Relaxed structures from a DFT study of an adlayer of atomic N on Si-terminated Mo5Si3(110)

They can include metastable forms and reference structures, such as a clean host or a free molecule. Learned potentials proposed many of the starting structures, and made any amorphous part.

A slab (Mo30NSi24), relaxed in rev-vdW-DF2 with the first 21 atoms held:
55
Lattice="10.0396 0 0 -0.743 10.012 0 0 0 22.5" pbc="T T F"
Si 9.141 0.834 6
Si 7.344 2.503 6
Si 5.547 4.172 6
Si 3.75 5.84 6
Si 1.953 7.509 6
Si 0.156 9.178 6
Mo 6.842 0.161 7.01
Mo 1.4 1.508 7.01
Mo 3.248 3.498 7.01
Mo 7.846 4.845 7.01
Mo -0.346 6.835 7.01
Mo 4.251 8.183 7.01
Si 4.121 0.834 7.129
Si 0.527 4.172 7.129
Si 6.973 7.509 7.129
Mo 8.93 2.409 8.058
Mo 5.758 2.597 8.058
Mo 5.335 5.746 8.058
Mo 2.164 5.935 8.058
Mo 1.741 9.083 8.058
Mo 8.61 9.272 8.058
Mo 4.998 0.021 9.43
Si 0.791 0.831 9.391
Si 7.469 0.835 9.378
Si 3.878 4.156 9.391
Si 7.216 4.18 9.38
Mo -0.365 5 9.423
Mo 7.85 6.694 9.432
Si 0.271 7.512 9.38
Si 3.625 7.508 9.378
Mo 6.085 8.333 9.43
Mo 3.227 1.664 9.451
Mo 1.395 3.366 9.47
Mo 8.957 2.432 10.712
Mo 5.746 2.59 10.716
Mo 5.338 5.756 10.719
Mo 2.143 5.905 10.712
Mo 1.748 9.096 10.716
Mo 8.6 9.268 10.719
Mo 6.803 0.151 11.725
Mo 7.86 4.851 11.742
Mo -0.351 6.821 11.742
Mo 4.258 8.223 11.724
Si 4.102 0.852 11.811
Mo 1.34 1.494 11.848
Mo 3.258 3.559 11.848
Si 6.969 7.512 11.841
Si 0.45 4.243 11.945
Si 7.345 2.501 12.718
Si 1.955 7.509 12.718
Si 9.08 0.82 12.758
Si 5.564 4.194 12.777
Si 3.76 5.902 12.758
Si 0.135 9.159 12.777
N 1.583 3.191 12.866

A slab (Mo30NSi24), relaxed in rev-vdW-DF2 with the first 21 atoms held:
55
Lattice="10.0396 0 0 -0.743 10.012 0 0 0 22.5" pbc="T T F"
Si 9.141 0.834 6
Si 7.344 2.503 6
Si 5.547 4.172 6
Si 3.75 5.84 6
Si 1.953 7.509 6
Si 0.156 9.178 6
Mo 6.842 0.161 7.01
Mo 1.4 1.508 7.01
Mo 3.248 3.498 7.01
Mo 7.846 4.845 7.01
Mo -0.346 6.835 7.01
Mo 4.251 8.183 7.01
Si 4.121 0.834 7.129
Si 0.527 4.172 7.129
Si 6.973 7.509 7.129
Mo 8.93 2.409 8.058
Mo 5.758 2.597 8.058
Mo 5.335 5.746 8.058
Mo 2.164 5.935 8.058
Mo 1.741 9.083 8.058
Mo 8.61 9.272 8.058
Mo 5 0.011 9.419
Si 0.761 0.836 9.395
Si 7.466 0.832 9.388
Mo 3.241 1.657 9.427
Mo 1.414 3.362 9.421
Si 3.881 4.173 9.387
Si 7.223 4.159 9.395
Mo -0.346 4.996 9.421
Mo 7.858 6.692 9.427
Si 0.28 7.517 9.387
Si 3.624 7.507 9.39
Mo 6.086 8.324 9.419
Mo 8.949 2.429 10.73
Mo 5.364 5.752 10.744
Mo 2.149 5.919 10.742
Mo 1.746 9.112 10.744
Mo 5.73 2.568 10.771
Mo 8.582 9.241 10.771
Mo 1.458 1.552 11.744
Mo 3.222 3.485 11.74
Mo 7.885 4.906 11.744
Mo -0.358 6.809 11.74
Mo 4.268 8.2 11.739
Mo 6.785 0.1 11.779
Si 4.125 0.831 11.833
Si 0.524 4.169 11.831
Si 6.968 7.512 11.833
Si 9.21 0.855 12.725
Si 7.359 2.574 12.725
Si 5.554 4.168 12.776
Si 3.752 5.843 12.76
Si 1.955 7.512 12.76
Si 0.151 9.184 12.776
N 7.664 1.045 13.547

A slab (Mo30N4Si24), relaxed in rev-vdW-DF2 with the first 21 atoms held:
58
Lattice="10.0396 0 0 -0.743 10.012 0 0 0 22.5" pbc="T T F"
Si 9.141 0.834 6
Si 7.344 2.503 6
Si 5.547 4.172 6
Si 3.75 5.84 6
Si 1.953 7.509 6
Si 0.156 9.178 6
Mo 6.842 0.161 7.01
Mo 1.4 1.508 7.01
Mo 3.248 3.498 7.01
Mo 7.846 4.845 7.01
Mo -0.346 6.835 7.01
Mo 4.251 8.183 7.01
Si 4.121 0.834 7.129
Si 0.527 4.172 7.129
Si 6.973 7.509 7.129
Mo 8.93 2.409 8.058
Mo 5.758 2.597 8.058
Mo 5.335 5.746 8.058
Mo 2.164 5.935 8.058
Mo 1.741 9.083 8.058
Mo 8.61 9.272 8.058
Si 0.788 0.816 9.386
Si 7.459 0.841 9.389
Mo 3.244 1.659 9.448
Si 3.894 4.148 9.38
Si 7.219 4.174 9.392
Mo 7.873 6.688 9.433
Si 0.262 7.525 9.39
Si 3.607 7.512 9.389
Mo 6.085 8.315 9.448
Mo 4.275 10.004 9.436
Mo 1.419 3.356 9.47
Mo -0.341 4.994 9.477
Mo 8.969 2.424 10.719
Mo 5.327 5.733 10.704
Mo 2.148 5.908 10.722
Mo 1.725 9.078 10.729
Mo 5.768 2.58 10.754
Mo 8.588 9.28 10.753
Mo 6.867 0.136 11.845
Si 4.156 0.797 11.768
Mo 1.418 1.481 11.817
Mo 3.281 3.515 11.822
Mo 7.816 4.873 11.831
Mo -0.323 6.87 11.843
Mo 4.258 8.141 11.823
Si 7.044 7.452 11.862
Si 0.527 4.143 12.023
Si 7.381 2.576 12.726
Si 9.208 0.862 12.765
Si 5.551 4.181 12.798
Si 3.741 5.832 12.755
Si 1.98 7.496 12.778
Si 0.15 9.182 12.81
N 1.674 3.129 12.912
N 9.476 5.206 12.905
N 5.915 8.434 12.851
N 7.716 1.129 13.651

A slab (Mo30N4Si24), relaxed in rev-vdW-DF2 with the first 21 atoms held:
58
Lattice="10.0396 0 0 -0.743 10.012 0 0 0 22.5" pbc="T T F"
Si 9.141 0.834 6
Si 7.344 2.503 6
Si 5.547 4.172 6
Si 3.75 5.84 6
Si 1.953 7.509 6
Si 0.156 9.178 6
Mo 6.842 0.161 7.01
Mo 1.4 1.508 7.01
Mo 3.248 3.498 7.01
Mo 7.846 4.845 7.01
Mo -0.346 6.835 7.01
Mo 4.251 8.183 7.01
Si 4.121 0.834 7.129
Si 0.527 4.172 7.129
Si 6.973 7.509 7.129
Mo 8.93 2.409 8.058
Mo 5.758 2.597 8.058
Mo 5.335 5.746 8.058
Mo 2.164 5.935 8.058
Mo 1.741 9.083 8.058
Mo 8.61 9.272 8.058
Si 0.771 0.822 9.408
Si 7.477 0.826 9.387
Mo 1.427 3.336 9.439
Si 3.886 4.176 9.409
Si 7.205 4.168 9.396
Mo 7.881 6.666 9.438
Si 0.283 7.524 9.396
Si 3.635 7.5 9.387
Mo 6.1 8.319 9.411
Mo 4.281 10.008 9.403
Mo 3.254 1.64 9.483
Mo -0.34 4.977 9.464
Mo 8.941 2.405 10.721
Mo 2.168 5.924 10.721
Mo 5.748 2.566 10.768
Mo 5.366 5.732 10.786
Mo 1.773 9.096 10.768
Mo 8.625 9.242 10.785
Mo 6.798 0.086 11.753
Mo 7.901 4.795 11.814
Mo -0.292 6.783 11.814
Si 6.981 7.501 11.771
Mo 4.323 8.232 11.752
Si 4.2 0.761 11.932
Mo 1.402 1.498 11.86
Mo 3.258 3.498 11.86
Si 0.617 4.088 11.91
Si 7.347 2.5 12.749
Si 1.956 7.506 12.748
Si 9.185 0.792 12.758
Si 5.587 4.145 12.824
Si 3.794 5.799 12.759
Si 0.185 9.139 12.824
N 3.072 1.808 12.874
N 9.539 5.126 12.891
N 7.674 1.008 13.605
N 3.468 7.291 13.605

A slab (Mo30N4Si24), relaxed in rev-vdW-DF2 with the first 21 atoms held:
58
Lattice="10.0396 0 0 -0.743 10.012 0 0 0 22.5" pbc="T T F"
Si 9.141 0.834 6
Si 7.344 2.503 6
Si 5.547 4.172 6
Si 3.75 5.84 6
Si 1.953 7.509 6
Si 0.156 9.178 6
Mo 6.842 0.161 7.01
Mo 1.4 1.508 7.01
Mo 3.248 3.498 7.01
Mo 7.846 4.845 7.01
Mo -0.346 6.835 7.01
Mo 4.251 8.183 7.01
Si 4.121 0.834 7.129
Si 0.527 4.172 7.129
Si 6.973 7.509 7.129
Mo 8.93 2.409 8.058
Mo 5.758 2.597 8.058
Mo 5.335 5.746 8.058
Mo 2.164 5.935 8.058
Mo 1.741 9.083 8.058
Mo 8.61 9.272 8.058
Mo 5.027 0.005 9.444
Si 0.793 0.822 9.379
Si 7.459 0.859 9.393
Mo 3.234 1.649 9.435
Si 3.882 4.148 9.382
Si 7.216 4.176 9.394
Mo 7.877 6.686 9.432
Si 0.284 7.503 9.389
Si 3.612 7.505 9.392
Mo 1.411 3.337 9.463
Mo -0.339 4.986 9.48
Mo 6.105 8.331 9.456
Mo 8.953 2.43 10.732
Mo 5.33 5.739 10.691
Mo 1.751 9.06 10.728
Mo 8.614 9.289 10.703
Mo 5.764 2.598 10.759
Mo 2.154 5.886 10.772
Mo 6.898 0.152 11.829
Si 4.136 0.826 11.762
Mo 1.399 1.478 11.817
Mo 3.268 3.475 11.835
Mo 7.862 4.854 11.837
Mo -0.33 6.905 11.837
Mo 4.266 8.161 11.809
Si 7.035 7.428 11.873
Si 0.568 4.179 12.024
Si 5.638 4.191 12.748
Si 9.156 0.831 12.758
Si 7.365 2.491 12.793
Si 3.776 5.889 12.758
Si 1.986 7.498 12.796
N 5.942 8.482 12.848
Si 0.151 9.192 12.792
N 1.631 3.092 12.918
N 9.492 5.222 12.9
N 4.181 4.447 13.663

A slab (Mo30N4Si24), relaxed in rev-vdW-DF2 with the first 21 atoms held:
58
Lattice="10.0396 0 0 -0.743 10.012 0 0 0 22.5" pbc="T T F"
Si 9.141 0.834 6
Si 7.344 2.503 6
Si 5.547 4.172 6
Si 3.75 5.84 6
Si 1.953 7.509 6
Si 0.156 9.178 6
Mo 6.842 0.161 7.01
Mo 1.4 1.508 7.01
Mo 3.248 3.498 7.01
Mo 7.846 4.845 7.01
Mo -0.346 6.835 7.01
Mo 4.251 8.183 7.01
Si 4.121 0.834 7.129
Si 0.527 4.172 7.129
Si 6.973 7.509 7.129
Mo 8.93 2.409 8.058
Mo 5.758 2.597 8.058
Mo 5.335 5.746 8.058
Mo 2.164 5.935 8.058
Mo 1.741 9.083 8.058
Mo 8.61 9.272 8.058
Si 0.776 0.831 9.396
Si 7.482 0.825 9.385
Mo 1.414 3.343 9.431
Si 3.856 4.199 9.393
Si 7.204 4.156 9.387
Mo -0.366 4.992 9.411
Mo 7.855 6.675 9.41
Si 0.296 7.519 9.4
Si 3.635 7.496 9.401
Mo 6.086 8.343 9.427
Mo 5.008 0.017 9.468
Mo 3.251 1.648 9.482
Mo 8.925 2.407 10.737
Mo 8.6 9.256 10.745
Mo 5.724 2.568 10.75
Mo 5.351 5.749 10.759
Mo 2.146 5.953 10.765
Mo 1.795 9.081 10.802
Mo 7.886 4.871 11.711
Mo 6.841 0.209 11.82
Mo 1.352 1.502 11.83
Mo 3.263 3.457 11.812
Si 0.536 4.181 11.781
Mo -0.419 6.769 11.764
Si 6.966 7.509 11.776
Mo 4.268 8.197 11.848
Si 4.081 0.786 12.062
Si 3.762 5.734 12.749
Si 0.113 9.209 12.735
Si 9.12 0.831 12.816
Si 7.361 2.559 12.774
Si 5.584 4.176 12.772
N 2.984 1.86 12.939
Si 1.921 7.461 12.873
N 4.531 9.846 12.951
N 0.357 7.716 13.596
N 3.415 7.138 13.693

A slab (Mo30N6Si24), relaxed in rev-vdW-DF2 with the first 21 atoms held:
60
Lattice="10.0396 0 0 -0.743 10.012 0 0 0 22.5" pbc="T T F"
Si 9.141 0.834 6
Si 7.344 2.503 6
Si 5.547 4.172 6
Si 3.75 5.84 6
Si 1.953 7.509 6
Si 0.156 9.178 6
Mo 6.842 0.161 7.01
Mo 1.4 1.508 7.01
Mo 3.248 3.498 7.01
Mo 7.846 4.845 7.01
Mo -0.346 6.835 7.01
Mo 4.251 8.183 7.01
Si 4.121 0.834 7.129
Si 0.527 4.172 7.129
Si 6.973 7.509 7.129
Mo 8.93 2.409 8.058
Mo 5.758 2.597 8.058
Mo 5.335 5.746 8.058
Mo 2.164 5.935 8.058
Mo 1.741 9.083 8.058
Mo 8.61 9.272 8.058
Si 0.78 0.823 9.401
Si 7.486 0.825 9.378
Mo 1.424 3.342 9.423
Si 3.868 4.184 9.388
Si 7.195 4.17 9.389
Mo 7.874 6.664 9.431
Si 0.286 7.538 9.414
Si 3.628 7.491 9.402
Mo 6.088 8.338 9.427
Mo 5.003 0.004 9.467
Mo 3.242 1.647 9.473
Mo -0.359 4.982 9.451
Mo 8.91 2.417 10.73
Mo 5.75 2.565 10.749
Mo 5.347 5.738 10.748
Mo 2.147 5.95 10.777
Mo 1.761 9.064 10.846
Mo 8.631 9.267 10.765
Mo 6.801 0.154 11.79
Mo 1.377 1.533 11.839
Mo 3.249 3.455 11.811
Mo 7.853 4.809 11.807
Mo -0.342 6.777 11.833
Si 6.993 7.506 11.754
Mo 4.274 8.146 11.84
Si 0.595 4.108 11.882
Si 4.074 0.743 12.047
Si 9.021 0.854 12.744
Si 3.785 5.714 12.749
Si 7.332 2.491 12.787
Si 5.569 4.147 12.794
N 3.048 1.861 12.925
N 9.479 5.095 12.867
Si 1.994 7.454 12.92
Si 0.133 9.208 12.889
N 4.528 9.807 12.94
N 0.405 0.66 13.686
N 3.502 7.118 13.703
N 0.497 7.748 13.701

A slab (Mo30N6Si24), relaxed in rev-vdW-DF2 with the first 21 atoms held:
60
Lattice="10.0396 0 0 -0.743 10.012 0 0 0 22.5" pbc="T T F"
Si 9.141 0.834 6
Si 7.344 2.503 6
Si 5.547 4.172 6
Si 3.75 5.84 6
Si 1.953 7.509 6
Si 0.156 9.178 6
Mo 6.842 0.161 7.01
Mo 1.4 1.508 7.01
Mo 3.248 3.498 7.01
Mo 7.846 4.845 7.01
Mo -0.346 6.835 7.01
Mo 4.251 8.183 7.01
Si 4.121 0.834 7.129
Si 0.527 4.172 7.129
Si 6.973 7.509 7.129
Mo 8.93 2.409 8.058
Mo 5.758 2.597 8.058
Mo 5.335 5.746 8.058
Mo 2.164 5.935 8.058
Mo 1.741 9.083 8.058
Mo 8.61 9.272 8.058
Mo 5.02 0 9.399
Si 0.76 0.826 9.409
Si 7.49 0.839 9.404
Mo 1.418 3.344 9.427
Si 3.881 4.186 9.409
Si 7.208 4.158 9.405
Mo 7.886 6.66 9.413
Si 0.292 7.522 9.405
Si 3.623 7.487 9.404
Mo 6.09 8.328 9.411
Mo 3.249 1.644 9.474
Mo -0.348 4.984 9.456
Mo 8.919 2.411 10.812
Mo 5.777 2.561 10.783
Mo 5.379 5.752 10.794
Mo 2.161 5.946 10.812
Mo 1.779 9.068 10.784
Mo 8.607 9.228 10.794
Mo 6.78 0.088 11.764
Mo 1.424 1.522 11.83
Mo 3.236 3.474 11.83
Mo 7.933 4.8 11.832
Mo -0.295 6.752 11.832
Si 7.007 7.477 11.767
Mo 4.319 8.251 11.764
Si 4.18 0.78 11.936
Si 0.604 4.101 11.905
Si 9.189 0.768 12.775
Si 5.492 4.144 12.769
Si 3.82 5.798 12.775
Si 0.179 9.235 12.769
N 3.07 1.811 12.915
Si 7.324 2.435 12.905
N 9.556 5.111 12.93
Si 2.019 7.534 12.905
N 7.684 0.903 13.628
N 3.574 7.289 13.628
N 6.925 3.908 13.701
N 0.521 7.823 13.701

A slab (Mo30N6Si24), relaxed in rev-vdW-DF2 with the first 21 atoms held:
60
Lattice="10.0396 0 0 -0.743 10.012 0 0 0 22.5" pbc="T T F"
Si 9.141 0.834 6
Si 7.344 2.503 6
Si 5.547 4.172 6
Si 3.75 5.84 6
Si 1.953 7.509 6
Si 0.156 9.178 6
Mo 6.842 0.161 7.01
Mo 1.4 1.508 7.01
Mo 3.248 3.498 7.01
Mo 7.846 4.845 7.01
Mo -0.346 6.835 7.01
Mo 4.251 8.183 7.01
Si 4.121 0.834 7.129
Si 0.527 4.172 7.129
Si 6.973 7.509 7.129
Mo 8.93 2.409 8.058
Mo 5.758 2.597 8.058
Mo 5.335 5.746 8.058
Mo 2.164 5.935 8.058
Mo 1.741 9.083 8.058
Mo 8.61 9.272 8.058
Si 0.757 0.843 9.399
Si 7.502 0.827 9.406
Mo 1.415 3.33 9.427
Si 3.875 4.172 9.39
Si 7.207 4.162 9.405
Mo 7.881 6.676 9.424
Si 0.282 7.533 9.39
Si 3.637 7.487 9.377
Mo 6.082 8.333 9.432
Mo 5.005 0.002 9.461
Mo 3.245 1.652 9.473
Mo -0.354 4.985 9.456
Mo 5.349 5.75 10.743
Mo 2.152 5.945 10.732
Mo 8.91 2.397 10.825
Mo 5.778 2.545 10.78
Mo 1.786 9.083 10.756
Mo 8.625 9.288 10.766
Mo 6.823 0.125 11.831
Mo 1.433 1.514 11.843
Mo 3.203 3.536 11.809
Mo 7.859 4.834 11.842
Mo -0.322 6.776 11.802
Si 7.01 7.499 11.757
Mo 4.243 8.149 11.802
Si 0.56 4.079 11.883
Si 4.155 0.833 12.027
Si 5.443 4.17 12.724
Si 3.738 5.84 12.803
Si 1.965 7.49 12.796
Si 0.219 9.062 12.757
Si 9.174 0.782 12.892
N 3.062 1.886 12.915
Si 7.306 2.528 12.911
N 9.548 5.155 12.877
N 4.465 9.738 12.925
N 0.607 0.437 13.707
N 7.703 1.069 13.709
N 6.876 4.023 13.679

A slab (Mo30N6Si24), relaxed in rev-vdW-DF2 with the first 21 atoms held:
60
Lattice="10.0396 0 0 -0.743 10.012 0 0 0 22.5" pbc="T T F"
Si 9.141 0.834 6
Si 7.344 2.503 6
Si 5.547 4.172 6
Si 3.75 5.84 6
Si 1.953 7.509 6
Si 0.156 9.178 6
Mo 6.842 0.161 7.01
Mo 1.4 1.508 7.01
Mo 3.248 3.498 7.01
Mo 7.846 4.845 7.01
Mo -0.346 6.835 7.01
Mo 4.251 8.183 7.01
Si 4.121 0.834 7.129
Si 0.527 4.172 7.129
Si 6.973 7.509 7.129
Mo 8.93 2.409 8.058
Mo 5.758 2.597 8.058
Mo 5.335 5.746 8.058
Mo 2.164 5.935 8.058
Mo 1.741 9.083 8.058
Mo 8.61 9.272 8.058
Si 0.76 0.837 9.4
Si 7.479 0.851 9.418
Mo 1.415 3.33 9.407
Si 7.199 4.141 9.416
Si 3.868 4.189 9.403
Mo -0.369 4.995 9.404
Mo 7.863 6.682 9.398
Si 0.293 7.531 9.394
Si 3.638 7.479 9.385
Mo 6.084 8.344 9.409
Mo 5.002 0.018 9.477
Mo 3.245 1.667 9.473
Mo 8.928 2.401 10.834
Mo 5.343 5.737 10.772
Mo 2.129 5.937 10.773
Mo 1.794 9.12 10.769
Mo 8.619 9.279 10.778
Mo 5.728 2.588 10.857
Mo -0.408 6.765 11.703
Mo 1.455 1.513 11.83
Mo 3.235 3.494 11.835
Si 0.54 4.145 11.758
Mo 7.916 4.933 11.761
Si 6.956 7.529 11.753
Mo 4.237 8.22 11.794
Mo 6.839 0.142 11.85
Si 4.162 0.887 12.082
Si 3.722 5.945 12.76
Si 1.916 7.487 12.792
Si 0.163 9.034 12.763
Si 9.18 0.815 12.896
Si 7.372 2.558 12.878
Si 5.553 4.259 12.888
N 3.01 1.877 12.982
N 4.467 9.773 12.954
N 7.12 4.11 13.601
N 0.609 0.427 13.7
N 7.7 1.093 13.712
N 4.064 4.554 13.715

A slab (Mo30N8Si24), relaxed in rev-vdW-DF2 with the first 21 atoms held:
62
Lattice="10.0396 0 0 -0.743 10.012 0 0 0 22.5" pbc="T T F"
Si 9.141 0.834 6
Si 7.344 2.503 6
Si 5.547 4.172 6
Si 3.75 5.84 6
Si 1.953 7.509 6
Si 0.156 9.178 6
Mo 6.842 0.161 7.01
Mo 1.4 1.508 7.01
Mo 3.248 3.498 7.01
Mo 7.846 4.845 7.01
Mo -0.346 6.835 7.01
Mo 4.251 8.183 7.01
Si 4.121 0.834 7.129
Si 0.527 4.172 7.129
Si 6.973 7.509 7.129
Mo 8.93 2.409 8.058
Mo 5.758 2.597 8.058
Mo 5.335 5.746 8.058
Mo 2.164 5.935 8.058
Mo 1.741 9.083 8.058
Mo 8.61 9.272 8.058
Si 0.76 0.867 9.4
Si 7.482 0.861 9.394
Mo 1.441 3.329 9.43
Si 7.209 4.137 9.409
Si 3.883 4.2 9.428
Mo -0.356 4.985 9.403
Mo 7.862 6.668 9.408
Si 0.284 7.508 9.439
Si 3.601 7.499 9.406
Mo 6.088 8.341 9.402
Mo 4.259 10.009 9.385
Mo 3.25 1.655 9.466
Mo 8.624 9.335 10.741
Mo 8.954 2.41 10.846
Mo 5.709 2.574 10.83
Mo 5.364 5.763 10.837
Mo 2.16 5.919 10.823
Mo 1.706 9.118 10.809
Mo 6.733 0.193 11.732
Mo 4.327 8.28 11.747
Si 0.585 4.112 11.772
Mo 7.951 4.856 11.754
Mo -0.41 6.63 11.799
Si 6.89 7.564 11.799
Mo 1.468 1.404 11.876
Mo 3.24 3.409 11.856
Si 4.134 0.768 11.953
N 8.346 8.13 12.596
Si 2.001 7.562 12.831
Si 9.084 0.95 12.875
Si 7.296 2.519 12.854
Si 5.593 4.227 12.888
Si 3.777 5.878 12.851
N 3.046 1.78 12.979
Si -0.224 8.912 13.176
N 7.501 0.948 13.577
N 7.154 4.057 13.62
N 3.568 7.442 13.556
N 0.443 0.494 13.733
N 4.097 4.426 13.704
N 0.547 7.497 13.702

A slab (Mo30N8Si24), relaxed in rev-vdW-DF2 with the first 21 atoms held:
62
Lattice="10.0396 0 0 -0.743 10.012 0 0 0 22.5" pbc="T T F"
Si 9.141 0.834 6
Si 7.344 2.503 6
Si 5.547 4.172 6
Si 3.75 5.84 6
Si 1.953 7.509 6
Si 0.156 9.178 6
Mo 6.842 0.161 7.01
Mo 1.4 1.508 7.01
Mo 3.248 3.498 7.01
Mo 7.846 4.845 7.01
Mo -0.346 6.835 7.01
Mo 4.251 8.183 7.01
Si 4.121 0.834 7.129
Si 0.527 4.172 7.129
Si 6.973 7.509 7.129
Mo 8.93 2.409 8.058
Mo 5.758 2.597 8.058
Mo 5.335 5.746 8.058
Mo 2.164 5.935 8.058
Mo 1.741 9.083 8.058
Mo 8.61 9.272 8.058
Si 0.789 0.854 9.391
Si 7.473 0.866 9.389
Mo 3.244 1.667 9.394
Mo 1.429 3.341 9.422
Si 3.901 4.197 9.429
Si 7.178 4.175 9.413
Mo 7.878 6.674 9.431
Si 0.278 7.527 9.437
Si 3.603 7.488 9.417
Mo 6.088 8.337 9.414
Mo 4.261 10 9.38
Mo -0.345 4.992 9.475
Mo 8.606 9.385 10.723
Mo 8.941 2.439 10.826
Mo 5.736 2.57 10.832
Mo 5.382 5.771 10.848
Mo 2.146 5.905 10.828
Mo 1.713 9.082 10.832
Mo 6.754 0.163 11.723
Si 4.086 0.806 11.771
Mo 1.456 1.512 11.801
Mo 3.174 3.4 11.778
Mo 7.938 4.769 11.814
Si 6.989 7.566 11.815
Mo 4.378 8.249 11.758
Mo -0.328 6.65 11.876
Si 0.613 4.062 11.972
N 8.486 8.191 12.571
Si 9.106 0.98 12.843
Si 3.762 5.824 12.832
Si 7.24 2.461 12.907
Si 5.515 4.159 12.865
Si 2.08 7.577 12.888
N 9.545 5.075 12.986
Si -0.04 9.017 13.077
N 0.552 0.624 13.605
N 7.543 0.887 13.576
N 3.945 4.278 13.594
N 3.669 7.393 13.557
N 6.985 3.934 13.728
N 0.696 7.694 13.834

A slab (Mo30N8Si24), relaxed in rev-vdW-DF2 with the first 21 atoms held:
62
Lattice="10.0396 0 0 -0.743 10.012 0 0 0 22.5" pbc="T T F"
Si 9.141 0.834 6
Si 7.344 2.503 6
Si 5.547 4.172 6
Si 3.75 5.84 6
Si 1.953 7.509 6
Si 0.156 9.178 6
Mo 6.842 0.161 7.01
Mo 1.4 1.508 7.01
Mo 3.248 3.498 7.01
Mo 7.846 4.845 7.01
Mo -0.346 6.835 7.01
Mo 4.251 8.183 7.01
Si 4.121 0.834 7.129
Si 0.527 4.172 7.129
Si 6.973 7.509 7.129
Mo 8.93 2.409 8.058
Mo 5.758 2.597 8.058
Mo 5.335 5.746 8.058
Mo 2.164 5.935 8.058
Mo 1.741 9.083 8.058
Mo 8.61 9.272 8.058
Si 0.757 0.819 9.416
Si 7.503 0.828 9.402
Mo 1.411 3.329 9.415
Si 3.88 4.179 9.386
Si 7.201 4.165 9.403
Mo -0.356 4.989 9.441
Mo 7.893 6.668 9.415
Si 0.291 7.544 9.415
Si 3.633 7.483 9.396
Mo 6.085 8.346 9.419
Mo 5.01 0 9.456
Mo 3.234 1.641 9.469
Mo 8.897 2.401 10.817
Mo 5.779 2.552 10.782
Mo 5.368 5.757 10.769
Mo 2.155 5.947 10.779
Mo 1.776 9.056 10.843
Mo 8.625 9.273 10.825
Si 6.999 7.494 11.748
Mo 6.784 0.125 11.815
Mo 1.422 1.533 11.844
Mo 3.217 3.478 11.789
Mo 7.902 4.81 11.83
Mo -0.338 6.749 11.819
Mo 4.253 8.193 11.817
Si 0.58 4.093 11.882
Si 4.123 0.787 12.046
Si 5.469 4.152 12.738
Si 3.776 5.749 12.756
Si 9.129 0.802 12.879
N 3.068 1.877 12.928
Si 7.308 2.517 12.932
N 9.54 5.108 12.904
Si 1.987 7.456 12.943
Si 0.178 9.161 12.887
N 4.495 9.78 12.976
N 0.582 0.625 13.691
N 7.669 1.057 13.72
N 6.901 4.011 13.687
N 3.486 7.139 13.719
N 0.485 7.695 13.711

A slab (Mo30N8Si24), relaxed in rev-vdW-DF2 with the first 21 atoms held:
62
Lattice="10.0396 0 0 -0.743 10.012 0 0 0 22.5" pbc="T T F"
Si 9.141 0.834 6
Si 7.344 2.503 6
Si 5.547 4.172 6
Si 3.75 5.84 6
Si 1.953 7.509 6
Si 0.156 9.178 6
Mo 6.842 0.161 7.01
Mo 1.4 1.508 7.01
Mo 3.248 3.498 7.01
Mo 7.846 4.845 7.01
Mo -0.346 6.835 7.01
Mo 4.251 8.183 7.01
Si 4.121 0.834 7.129
Si 0.527 4.172 7.129
Si 6.973 7.509 7.129
Mo 8.93 2.409 8.058
Mo 5.758 2.597 8.058
Mo 5.335 5.746 8.058
Mo 2.164 5.935 8.058
Mo 1.741 9.083 8.058
Mo 8.61 9.272 8.058
Mo 5.025 0.013 9.447
Si 0.759 0.832 9.397
Si 7.505 0.837 9.409
Mo 1.424 3.329 9.415
Si 3.884 4.185 9.406
Si 7.186 4.157 9.424
Mo 7.87 6.66 9.413
Si 0.286 7.534 9.391
Si 3.643 7.483 9.394
Mo 6.078 8.34 9.417
Mo 3.243 1.658 9.461
Mo -0.359 4.981 9.454
Mo 8.922 2.398 10.83
Mo 5.767 2.566 10.834
Mo 5.319 5.725 10.826
Mo 2.176 5.944 10.765
Mo 1.806 9.099 10.781
Mo 8.631 9.269 10.783
Si 6.975 7.495 11.734
Mo 6.811 0.127 11.819
Mo 1.411 1.523 11.826
Mo 3.209 3.454 11.828
Mo 7.914 4.843 11.839
Mo -0.34 6.775 11.78
Mo 4.265 8.196 11.828
Si 0.597 4.109 11.891
Si 4.143 0.823 12.041
Si 1.873 7.493 12.787
Si 0.202 9.084 12.77
Si 9.171 0.77 12.907
N 3.014 1.826 12.937
Si 7.368 2.485 12.919
Si 5.545 4.144 12.883
N 9.564 5.166 12.898
Si 3.73 5.844 12.896
N 4.492 9.786 12.959
N 0.604 0.453 13.727
N 7.696 1.016 13.723
N 7.049 3.984 13.685
N 4.072 4.394 13.716
N 3.312 7.299 13.704
